Relaxed structures from a DFT study of these cases:
- an In vacancy near the interface of amorphous Al2O3 on amorphous In3GaZn2O8
- an In vacancy with added 3 H near the interface of amorphous Al2O3 on amorphous In3GaZn2O8

They can include metastable forms and reference structures, such as a clean host or a free molecule. Learned potentials proposed many of the starting structures, and made any amorphous part.

A periodic cell (Al52Ga10H3In29O158Zn20), relaxed in r2SCAN:
272
Lattice="11 0 0 0 11 0 0 0 26.1985" pbc="T T T"
O 7.525 9.446 0.239
O 0.354 10.12 0.182
In 8.312 3.484 0.303
In 2.538 3.782 0.592
O 5.591 7.101 0.603
Zn 3.542 0.409 0.754
Zn 6.882 0.19 0.857
O 9.231 5.189 0.978
Ga 5.739 5.213 1.052
In 3.51 7.464 1.075
In 9.386 9.158 1.114
O 5.941 3.162 1.159
O 1.355 7.768 1.164
O 3.854 5.225 1.402
In 0.087 6.075 1.392
Zn 0.033 2.517 1.555
O 9.171 2.28 1.739
O 3.263 9.731 1.702
O 3.272 2.095 1.893
Zn 1.328 9.757 1.937
O 1.019 4.054 2.25
O 9.382 7.521 2.421
O 5.823 0.134 2.48
O 0.832 0.88 2.544
O 8.802 10.577 2.585
Zn 8.435 5.731 2.669
In 5.295 2.156 2.842
O 6.505 5.628 2.782
O 3.973 7.318 3.132
Ga 2.312 1.616 3.447
Zn 4.139 5.246 3.398
Ga 10.298 0.201 3.468
In 4.311 9.56 3.511
Zn 8.844 2.77 3.561
O 0.536 6.583 3.597
O 0.183 9.516 3.577
O 7.126 2.023 3.978
O 9.41 4.558 4.015
Ga 10.137 7.785 4.12
O 4.688 3.594 4.24
Zn 2.297 7.207 4.187
In 7.255 10.767 4.221
O 3.57 0.49 4.25
In 0.625 4.513 4.294
O 6.135 8.989 4.26
In 6.409 6.94 4.585
O 9.977 1.52 4.666
O 2.642 5.393 4.79
O 1.754 2.665 4.856
O 8.508 7.196 5.05
O 2.932 8.808 5.109
Zn 1.151 9.565 5.294
In 6.316 2.919 5.701
O 8.767 10.225 5.689
O 6.815 5.042 5.752
O 10.83 8.193 5.864
O 6.292 0.599 6.028
Zn 4.236 0.584 6.074
In 3.171 3.985 6.121
In 8.934 5.064 6.058
O 0.089 4.905 6.293
O 5.197 7.045 6.331
Zn 1.226 1.674 6.485
In 9.146 1.066 6.606
O 4.471 2.46 6.641
O 8.176 3.013 6.814
O 1.334 10.728 6.769
In 8.849 8.492 6.937
Zn 0.356 6.664 6.984
In 3.874 8.397 7.004
Zn 5.876 5.58 7.403
O 10.714 1.83 7.602
O 9.359 6.501 7.622
O 4.233 10.36 7.621
O 2.092 3.044 7.689
O 1.85 7.869 7.778
O 7.155 8.928 8.11
In 6.383 10.95 8.051
O 4.213 4.895 8.181
Ga 0.961 9.61 8.151
O 8.339 0.666 8.597
In 3.973 2.807 8.723
O 10.252 9.141 8.671
O 5.93 1.979 8.883
In 7.821 2.915 8.941
In 0.373 3.083 9.042
O 6.898 4.978 9.029
Zn 8.709 5.782 9.284
O 4.42 8.206 9.362
Zn 2.18 7.27 9.569
O 9.552 4.028 9.706
O 1.731 9.844 9.814
In 3.791 10.31 9.939
O 3.103 1.326 9.986
In 6.658 8.526 10.098
O 5.825 10.572 10.102
In 5.037 5.391 10.235
H 4.18 7.726 10.186
Ga 10.275 8.231 10.315
O 1.767 3.725 10.434
O 8.63 7.393 10.4
O 10.638 1.542 10.53
O 0.508 6.899 10.497
In 8.984 0.214 10.594
Zn 1.256 0.533 10.694
O 4.603 3.428 10.801
Zn 5.919 1.787 10.895
O 3.194 6.317 10.867
O 7.889 2.01 10.993
O 6.115 6.872 11.271
Ga 2.993 2.683 11.481
O 10.278 9.626 11.602
In 1.487 5.381 11.666
O 7.527 9.889 11.71
In 9.474 3.136 11.81
Zn 7.901 6.434 12.004
O 3.923 9.722 12.016
H 8.038 9.251 12.247
O 1.997 1.363 12.31
O 10.97 4.362 12.633
O 8.119 4.646 12.558
O 5.241 1.405 12.665
Zn 5.589 10.489 12.656
O 2.945 4.08 12.956
O 9.977 1.457 13.301
O 8.563 7.864 13.271
Ga 10.153 8.979 13.359
In 2.681 9.095 13.495
Ga 0.798 1.24 13.65
H 2.465 3.681 13.707
O 0.71 8.02 13.725
Zn 4.184 5.452 13.861
O 3.558 7.263 14.037
Ga 5.764 2.356 14.106
O 5.711 4.22 14.06
Al 7.611 4.32 14.208
Al 0.085 4.169 14.367
O 1.283 10.63 14.372
O 7.595 2.533 14.466
O 6.258 10.232 14.509
In 7.241 8.43 14.721
O 0.971 2.703 14.756
O 1.276 5.349 14.849
O 9.469 9.876 14.854
O 9.479 4.461 15.026
In 9.029 1.127 15.167
Al 0.836 7.009 15.18
O 7.375 5.751 15.367
O 3.169 9.328 15.595
O 5.166 1.583 15.748
O 10.184 7.192 15.886
Al 3.717 7.595 15.888
O 5.681 7.624 15.925
O 4.071 5.722 15.962
Al 6.012 0.02 16.088
Al 9.031 5.841 16.06
Al 1.828 10.379 16.092
O 2.904 3.423 16.376
Al 5.796 5.77 16.388
Al 9.782 8.923 16.364
Al 2.359 5.148 16.491
O 2.007 7.047 16.461
O 7.677 0.379 16.649
Al 1.229 2.531 16.58
O 10.317 1.929 16.678
O 8.091 8.489 16.706
O 2.023 0.967 16.782
Al 4.47 2.818 16.895
O 0.351 9.6 16.891
O 0.476 4.157 17.117
O 5.752 4.079 17.163
O 5.49 9.841 17.317
Al 9.754 3.43 17.473
Al 6.499 8.236 17.507
O 8.862 5.024 17.595
O 8.004 2.758 17.868
O 4.008 7.727 17.88
O 6.619 6.341 17.959
Al 7.233 4.327 18.138
O 2.618 10.155 18.214
Al 7.862 1.079 18.282
O 2.489 5.236 18.313
O 4.213 1.888 18.366
Al 4.141 9.384 18.36
Al 2.534 1.002 18.642
Al 0.872 9.528 18.635
O 1.392 2.44 18.701
Al 2.714 6.897 18.787
Al 1.095 4.298 18.988
O 6.459 0.496 19.194
O 1.332 7.914 19.155
O 6.794 8.503 19.249
O 10.149 9.003 19.208
O 9.303 0.735 19.283
O 10.14 3.366 19.269
O 0.783 0.108 19.534
Al 10.862 1.735 19.51
O 0.013 5.651 19.473
Al 7.196 6.759 19.671
Al 5.046 1.471 19.913
O 7.459 4.67 19.883
Al 10.666 7.358 19.886
Al 9.404 4.964 19.982
O 8.905 6.747 20.01
O 4.532 9.34 20.151
Al 9.464 10.239 20.236
Al 6.371 9.939 20.331
O 3.342 0.823 20.362
O 3.437 6.721 20.427
O 1.864 4.204 20.79
O 5.851 2.798 20.902
O 5.921 6.361 20.858
O 7.972 10.133 21.096
O 0.436 1.83 21.239
Al 4.789 7.72 21.242
Al 6.077 4.61 21.287
Al 0.938 0.121 21.431
O 5.54 0.329 21.415
Al 2.926 5.44 21.51
O 2.071 9.775 21.547
Al 3.774 10.445 21.486
O 0.109 7.395 21.611
O 9.728 4.644 21.712
O 10.406 10.324 21.711
Al 1.379 3.041 22.025
O 6.144 8.73 21.962
Al 6.396 1.688 22.241
O 4.334 4.54 22.155
Al 1.682 8.095 22.364
Al 0.118 5.724 22.517
O 3.611 8.196 22.55
O 8.093 2.111 22.678
O 1.903 6.25 22.692
Al 7.55 9.453 22.669
O 7.124 4.74 22.802
O 2.764 2.353 22.947
Al 8.684 3.84 22.888
O 0.672 4.016 23.255
O 3.934 10.847 23.318
O 0.973 0.367 23.426
Al 10.464 9.953 23.424
Al 4.103 3.383 23.489
O 8.993 8.827 23.482
O 7.012 10.933 23.642
O 5.547 2.348 23.666
Al 2.607 0.833 23.864
O 0.741 8.748 23.857
O 10.151 5.934 23.98
O 5.002 6.354 24.08
Al 8.314 1.174 24.224
Al 6.551 5.678 24.223
Al 4.122 7.814 24.181
Al 5.356 10.709 24.378
O 9.777 0.258 24.544
O 9.262 3.501 24.535
Al 9.305 7.344 24.479
O 7.58 7.031 24.815
O 5.361 9.002 24.805
Al 10.966 4.077 24.859
Al 0.453 0.693 25.336
O 3.983 3.381 25.268
O 2.805 8.01 25.327
O 2.28 0.749 25.549
Al 5.654 2.569 25.596
O 6.57 4.525 25.566
Al 1.011 8.424 25.632
O 7.424 1.728 25.653
O 5.146 0.723 25.826
O 0.315 2.437 25.787
Al 6.556 8.138 25.802
O 1.03 5.019 25.942
O 10.24 7.823 25.887

A periodic cell (Al52Ga10H3In29O158Zn20, charge +3, net moment 1 μB), relaxed in HSE06:
272
Lattice="11 0 0 0 11 0 0 0 26.1985" pbc="T T T"
O 7.511 9.485 0.248
O 0.297 10.066 0.214
In 8.253 3.548 0.358
In 2.565 3.798 0.635
O 5.53 7.18 0.606
Zn 6.888 0.243 0.799
Zn 3.567 0.386 0.767
O 9.216 5.198 1.038
Ga 5.724 5.302 1.041
In 9.367 9.127 1.04
O 5.967 3.244 1.149
In 3.472 7.499 1.105
O 1.318 7.732 1.157
O 3.848 5.257 1.425
In 0.073 6.053 1.383
Zn 0.05 2.512 1.588
O 9.185 2.303 1.708
O 3.249 9.713 1.747
O 3.279 2.096 1.929
Zn 1.313 9.716 1.942
O 1.029 4.057 2.293
O 5.817 0.207 2.442
O 9.427 7.547 2.395
O 0.849 0.86 2.524
O 8.818 10.556 2.539
Zn 8.433 5.795 2.701
In 5.322 2.207 2.784
O 6.495 5.685 2.781
O 3.914 7.318 3.181
Ga 10.304 0.18 3.392
Zn 4.052 5.222 3.409
Ga 2.296 1.6 3.463
Zn 8.845 2.796 3.508
O 0.534 6.582 3.649
O 0.202 9.517 3.628
In 4.227 9.517 3.572
O 7.135 2.063 3.961
O 9.4 4.564 4.043
Ga 10.168 7.814 4.088
In 7.224 10.77 4.081
O 4.67 3.57 4.236
O 6.103 9.009 4.173
O 3.439 0.391 4.3
In 0.603 4.522 4.327
Zn 2.287 7.175 4.288
In 6.338 6.977 4.511
O 10.039 1.536 4.566
O 1.73 2.634 4.899
O 2.616 5.338 4.852
O 8.47 7.193 4.974
O 2.864 8.787 5.245
Zn 1.104 9.587 5.377
In 6.285 2.983 5.622
O 8.719 10.238 5.582
O 6.79 5.087 5.811
O 6.268 0.551 5.92
O 10.748 8.2 5.914
Zn 4.268 0.561 6.014
In 8.906 5.097 6.033
In 3.133 3.885 6.134
O 5.122 7.133 6.229
O 0.036 4.934 6.334
In 9.168 1.096 6.386
Zn 1.123 1.67 6.54
O 4.513 2.408 6.634
In 8.751 8.457 6.741
O 8.078 2.98 6.764
O 1.139 10.736 6.898
Zn 0.308 6.674 7.046
In 3.789 8.357 7.108
Zn 5.783 5.736 7.341
O 10.531 2.073 7.549
O 9.214 6.525 7.647
O 4.329 10.38 7.686
O 2.119 2.896 7.763
O 1.716 7.844 7.913
In 6.449 10.861 7.86
O 4.193 4.744 8.013
O 7.155 8.909 8.006
Ga 0.918 9.548 8.245
O 8.403 0.508 8.349
In 4.064 2.629 8.669
In 8.045 2.559 8.811
O 10.202 9.291 8.93
O 6.044 1.788 8.96
In 0.384 3.152 9.05
O 6.425 5.973 9.247
O 4.268 8.042 9.232
Zn 8.529 5.713 9.255
O 9.343 3.971 9.644
In 6.463 8.078 9.758
Zn 2.237 7.621 9.882
O 1.881 9.778 9.85
In 3.994 10.185 9.856
O 3.325 1.217 10.042
In 4.487 5.464 9.966
In 9.37 0.043 10.135
O 10.837 1.471 10.351
O 1.801 3.832 10.427
Ga 10.133 8.136 10.414
O 8.5 7.274 10.484
Zn 1.484 0.566 10.598
O 5.969 10.008 10.59
O 4.612 3.485 10.683
O 0.487 6.976 10.658
O 8.041 1.644 10.863
Zn 6.029 1.925 10.941
O 3.086 6.357 11.133
Ga 3.021 2.778 11.453
O 9.937 9.604 11.598
In 1.306 5.382 11.83
In 9.299 2.882 11.89
O 6.19 7.228 11.912
Zn 8.207 6.369 12.206
O 3.6 10.149 12.217
H 3.22 0.062 12.334
O 2.116 1.365 12.297
O 10.854 4.001 12.449
O 8.021 4.538 12.524
O 5.362 1.383 12.63
H 3.48 6.99 12.58
Zn 5.63 10.434 12.598
O 5.869 8.111 12.806
O 2.947 3.981 12.997
O 10.076 1.397 13.357
Ga 9.984 9.079 13.373
O 8.655 7.765 13.45
O 3.495 7.157 13.557
Ga 0.896 1.302 13.668
H 2.41 3.539 13.691
O 0.624 8.264 13.74
In 2.536 9.114 13.66
Zn 4.12 5.221 14.022
O 0.932 5.603 14.019
Ga 5.825 2.263 14.144
O 5.72 4.114 14.131
Al 10.984 4.151 14.197
Al 7.588 4.282 14.225
O 7.669 2.476 14.392
O 6.28 10.255 14.493
O 1.473 10.786 14.494
O 1.08 2.841 14.683
In 7.13 8.365 14.696
O 9.488 9.975 14.899
O 9.432 4.503 14.953
Al 0.71 7.005 14.991
In 9.091 1.123 15.216
O 7.332 5.785 15.319
O 3.12 9.182 15.646
O 5.213 1.561 15.779
O 10.176 7.222 15.864
O 4.081 5.769 15.954
Al 9.001 5.903 15.995
O 5.61 7.64 16
Al 6.074 0.004 16.114
O 1.958 6.832 16.183
Al 3.68 7.565 16.164
Al 1.898 10.421 16.233
O 2.993 3.483 16.374
Al 5.824 5.801 16.421
Al 9.791 8.951 16.354
Al 1.288 2.616 16.531
O 10.406 2.063 16.604
O 8.084 8.496 16.645
O 7.718 0.407 16.679
Al 2.367 5.122 16.703
O 2.066 1.061 16.813
Al 4.539 2.825 16.919
O 0.615 4.311 16.926
O 0.362 9.631 16.906
O 5.795 4.115 17.164
O 5.48 9.83 17.323
Al 9.812 3.524 17.423
O 8.886 5.078 17.524
Al 6.554 8.269 17.528
O 8.074 2.808 17.84
O 6.64 6.384 17.963
O 3.867 7.738 17.97
Al 7.284 4.363 18.139
O 2.632 10.197 18.137
Al 7.881 1.143 18.302
O 4.245 1.953 18.398
Al 4.144 9.416 18.413
O 2.512 5.299 18.452
Al 2.555 1.087 18.666
O 1.429 2.556 18.697
Al 0.858 9.589 18.655
Al 2.695 6.929 19.033
Al 1.111 4.348 19.141
O 6.471 0.546 19.177
O 10.232 3.464 19.192
O 1.329 7.981 19.177
O 10.153 9.074 19.223
O 9.345 0.812 19.27
O 6.795 8.533 19.262
O 0.027 5.734 19.441
O 0.839 0.192 19.5
Al 10.897 1.803 19.495
Al 7.199 6.784 19.701
O 7.499 4.726 19.868
Al 10.653 7.425 19.907
Al 5.079 1.522 19.953
Al 9.424 5.03 19.971
O 8.914 6.801 20.01
O 4.531 9.364 20.172
Al 9.461 10.316 20.238
Al 6.371 9.984 20.342
O 3.36 0.858 20.353
O 3.429 6.759 20.601
O 5.885 2.842 20.947
O 1.838 4.291 20.901
O 5.921 6.386 20.878
O 7.972 10.211 21.081
O 0.458 1.887 21.217
Al 6.1 4.635 21.343
Al 0.952 0.178 21.434
O 5.557 0.379 21.401
Al 4.825 7.754 21.356
O 2.069 9.824 21.533
Al 3.781 10.488 21.494
O 9.816 4.635 21.641
O 0.135 7.426 21.616
Al 2.92 5.482 21.689
O 10.414 10.39 21.693
O 6.165 8.802 21.977
Al 1.341 3.079 22.089
O 4.339 4.563 22.235
Al 6.477 1.706 22.296
Al 1.677 8.156 22.396
Al 0.08 5.763 22.536
O 3.594 8.295 22.591
O 8.135 2.296 22.693
Al 7.547 9.589 22.679
O 7.154 4.853 22.833
O 1.854 6.303 22.818
O 2.725 2.397 23.008
Al 8.785 4.086 22.979
O 0.614 4.043 23.32
O 3.95 10.925 23.295
O 0.969 0.411 23.405
Al 10.444 10.02 23.409
Al 4.105 3.375 23.523
O 8.972 8.916 23.475
O 7.019 0.096 23.587
O 5.551 2.371 23.692
O 9.794 5.897 23.772
Al 2.598 0.838 23.873
O 0.719 8.811 23.858
O 4.991 6.486 24.037
Al 6.521 5.782 24.225
Al 4.104 7.933 24.222
Al 8.471 1.468 24.254
Al 5.38 10.832 24.349
Al 9.222 7.391 24.415
O 9.798 0.326 24.555
O 9.312 3.374 24.601
O 7.522 7.136 24.834
O 5.34 9.127 24.818
Al 0.044 3.841 24.948
O 3.98 3.399 25.302
Al 0.477 0.607 25.366
O 2.78 8.052 25.36
O 2.292 0.592 25.546
Al 5.659 2.603 25.597
O 6.56 4.638 25.576
Al 0.981 8.412 25.62
O 7.422 1.808 25.66
O 5.151 0.783 25.839
O 0.424 2.33 25.847
O 10.233 7.763 25.807
Al 6.502 8.223 25.807
O 0.983 4.936 25.968

A periodic cell (Al52Ga10H3In29O158Zn20, charge +3, net moment 1 μB), relaxed in HSE06:
272
Lattice="11 0 0 0 11 0 0 0 26.1985" pbc="T T T"
O 0.301 10.066 0.217
O 7.513 9.487 0.251
In 8.255 3.553 0.36
In 2.573 3.804 0.636
O 5.532 7.183 0.607
Zn 6.886 0.244 0.798
Zn 3.569 0.391 0.771
O 9.22 5.205 1.039
Ga 5.729 5.307 1.044
In 9.368 9.126 1.046
O 5.973 3.249 1.148
In 3.476 7.505 1.109
O 1.32 7.731 1.158
O 3.853 5.261 1.43
In 0.081 6.05 1.39
Zn 0.056 2.524 1.587
O 9.191 2.311 1.712
O 3.252 9.717 1.755
O 3.283 2.103 1.933
Zn 1.317 9.715 1.946
O 1.03 4.073 2.297
O 5.821 0.216 2.443
O 9.432 7.552 2.408
O 0.855 0.874 2.522
O 8.823 10.557 2.546
Zn 8.438 5.801 2.703
In 5.331 2.216 2.786
O 6.5 5.692 2.786
O 3.911 7.322 3.186
Ga 10.312 0.19 3.385
Zn 4.056 5.228 3.416
Ga 2.3 1.611 3.469
Zn 8.851 2.805 3.513
O 0.209 9.528 3.635
In 4.225 9.519 3.587
O 0.54 6.593 3.665
O 7.142 2.07 3.969
O 9.404 4.574 4.05
Ga 10.172 7.824 4.103
In 7.224 10.775 4.083
O 4.676 3.576 4.236
O 6.108 9.01 4.166
O 3.424 0.39 4.314
In 0.609 4.53 4.337
Zn 2.293 7.182 4.306
In 6.347 6.982 4.524
O 10.043 1.539 4.567
O 1.737 2.649 4.905
O 2.625 5.345 4.866
O 8.476 7.206 4.995
O 2.878 8.789 5.265
Zn 1.12 9.597 5.381
In 6.281 2.996 5.623
O 8.692 10.251 5.613
O 6.79 5.099 5.824
O 6.238 0.553 5.904
O 10.752 8.221 5.925
Zn 4.246 0.575 6.031
In 8.907 5.117 6.039
In 3.133 3.909 6.167
O 5.136 7.149 6.245
O 0.038 4.946 6.343
In 9.172 1.114 6.387
Zn 1.135 1.68 6.542
O 4.512 2.425 6.648
O 8.074 2.986 6.77
In 8.755 8.472 6.772
O 1.169 10.748 6.902
Zn 0.308 6.689 7.055
In 3.803 8.361 7.138
Zn 5.78 5.747 7.363
O 10.543 2.072 7.548
O 9.23 6.541 7.66
O 4.34 10.379 7.712
O 2.12 2.906 7.776
In 6.457 10.858 7.83
O 1.727 7.857 7.918
O 4.197 4.761 8.058
O 7.177 8.926 8.078
Ga 0.933 9.565 8.249
O 8.399 0.528 8.345
In 4.064 2.64 8.689
In 8.024 2.571 8.818
O 10.203 9.309 8.912
O 6.038 1.77 8.973
In 0.376 3.159 9.052
O 6.452 5.986 9.238
Zn 8.518 5.717 9.25
O 4.296 8.046 9.273
O 9.337 3.974 9.644
In 6.487 8.063 9.835
Zn 2.2 7.623 9.882
O 1.881 9.776 9.865
In 4.014 10.17 9.893
O 3.337 1.201 10.048
In 4.511 5.488 10.036
In 9.369 0.058 10.121
O 10.84 1.476 10.359
O 1.785 3.819 10.441
Ga 10.117 8.157 10.394
O 8.494 7.278 10.502
Zn 1.498 0.582 10.596
O 0.428 6.96 10.631
O 4.605 3.475 10.69
O 5.968 9.94 10.73
O 8.035 1.649 10.87
Zn 6.024 1.953 10.955
O 3 6.373 11.122
Ga 3.018 2.801 11.472
O 9.932 9.622 11.582
In 1.271 5.388 11.816
In 9.31 2.859 11.902
O 5.471 6.095 12.092
O 6.131 7.22 12.113
Zn 8.303 6.349 12.206
O 3.611 10.19 12.233
H 3.234 0.106 12.337
O 2.129 1.383 12.307
O 10.855 3.988 12.466
O 8.056 4.54 12.55
H 3.419 7.062 12.589
Zn 5.637 10.485 12.627
O 5.378 1.418 12.657
O 2.994 4.029 12.997
O 10.092 1.379 13.356
O 8.627 7.81 13.406
Ga 9.979 9.118 13.36
O 3.501 7.284 13.55
Ga 0.909 1.329 13.675
H 2.488 3.605 13.72
O 0.607 8.292 13.731
In 2.515 9.171 13.661
Zn 4.252 5.307 13.897
O 0.912 5.627 13.999
Ga 5.854 2.272 14.176
O 5.771 4.106 14.224
Al 10.996 4.161 14.21
Al 7.626 4.275 14.249
O 7.707 2.461 14.39
O 6.255 10.172 14.47
O 1.461 10.811 14.512
O 1.086 2.856 14.7
In 7.133 8.303 14.684
O 9.482 9.979 14.899
O 9.446 4.496 14.987
Al 0.714 7.026 14.975
In 9.117 1.117 15.224
O 7.361 5.811 15.315
O 3.111 9.195 15.652
O 5.226 1.529 15.783
O 4.083 5.766 15.895
O 10.178 7.23 15.854
Al 9.016 5.908 16.021
O 5.609 7.627 15.96
Al 3.673 7.563 16.126
Al 6.079 10.966 16.1
O 1.958 6.83 16.168
Al 1.896 10.424 16.246
O 3.002 3.471 16.383
Al 5.817 5.775 16.394
Al 9.787 8.955 16.352
Al 1.298 2.616 16.547
O 10.417 2.053 16.615
O 8.079 8.483 16.631
O 7.718 0.385 16.664
Al 2.391 5.12 16.676
O 2.076 1.06 16.824
Al 4.542 2.806 16.918
O 0.621 4.31 16.935
O 0.355 9.635 16.909
O 5.791 4.104 17.165
O 5.483 9.806 17.311
Al 9.813 3.518 17.419
O 8.884 5.073 17.539
Al 6.551 8.249 17.519
O 8.071 2.797 17.822
O 6.627 6.378 17.945
O 3.873 7.727 17.942
Al 7.279 4.348 18.138
O 2.631 10.191 18.143
Al 7.878 1.129 18.289
O 4.249 1.942 18.402
O 2.524 5.298 18.431
Al 4.143 9.402 18.401
Al 2.557 1.082 18.674
O 1.43 2.554 18.695
Al 0.858 9.585 18.658
Al 2.701 6.925 19.015
Al 1.118 4.35 19.118
O 6.47 0.534 19.168
O 10.226 3.457 19.187
O 1.331 7.974 19.167
O 10.155 9.07 19.223
O 9.343 0.805 19.262
O 6.795 8.522 19.252
O 0.03 5.729 19.433
O 0.838 0.191 19.499
Al 10.896 1.8 19.492
Al 7.196 6.773 19.691
O 7.493 4.721 19.862
Al 10.655 7.419 19.901
Al 5.081 1.512 19.956
Al 9.427 5.024 19.96
O 8.914 6.793 19.994
O 4.531 9.356 20.161
Al 9.462 10.314 20.236
Al 6.372 9.974 20.334
O 3.358 0.855 20.359
O 3.431 6.758 20.588
O 5.888 2.833 20.948
O 1.841 4.289 20.887
O 5.921 6.379 20.872
O 7.972 10.204 21.075
O 0.458 1.886 21.215
Al 6.098 4.629 21.342
Al 4.825 7.749 21.348
Al 0.953 0.177 21.434
O 5.559 0.37 21.395
O 2.067 9.818 21.528
Al 3.781 10.479 21.492
O 9.813 4.637 21.634
O 0.132 7.425 21.61
Al 2.921 5.481 21.677
O 10.412 10.392 21.693
O 6.166 8.796 21.969
Al 1.343 3.082 22.08
O 4.34 4.562 22.229
Al 6.481 1.696 22.299
Al 1.675 8.155 22.391
Al 0.079 5.764 22.529
O 3.597 8.294 22.585
O 8.137 2.296 22.692
Al 7.545 9.588 22.675
O 7.153 4.853 22.831
O 1.855 6.303 22.807
O 2.724 2.4 23.007
Al 8.786 4.089 22.974
O 0.614 4.045 23.312
O 3.95 10.925 23.292
O 0.972 0.408 23.403
Al 10.444 10.021 23.409
Al 4.106 3.376 23.521
O 8.971 8.918 23.473
O 7.015 0.096 23.579
O 5.552 2.37 23.69
O 9.794 5.899 23.768
Al 2.599 0.841 23.872
O 0.717 8.807 23.856
O 4.991 6.485 24.036
Al 6.522 5.784 24.223
Al 4.104 7.934 24.219
Al 8.484 1.482 24.256
Al 5.38 10.834 24.348
Al 9.223 7.393 24.414
O 9.802 0.329 24.555
O 9.315 3.374 24.599
O 7.522 7.138 24.832
O 5.342 9.128 24.815
Al 0.05 3.84 24.943
O 3.985 3.402 25.301
Al 0.481 0.607 25.369
O 2.782 8.055 25.36
O 2.296 0.596 25.545
Al 5.663 2.606 25.595
O 6.565 4.642 25.577
Al 0.982 8.412 25.62
O 7.426 1.812 25.659
O 5.153 0.784 25.839
O 0.425 2.331 25.846
O 10.232 7.766 25.807
Al 6.503 8.226 25.806
O 0.987 4.934 25.967
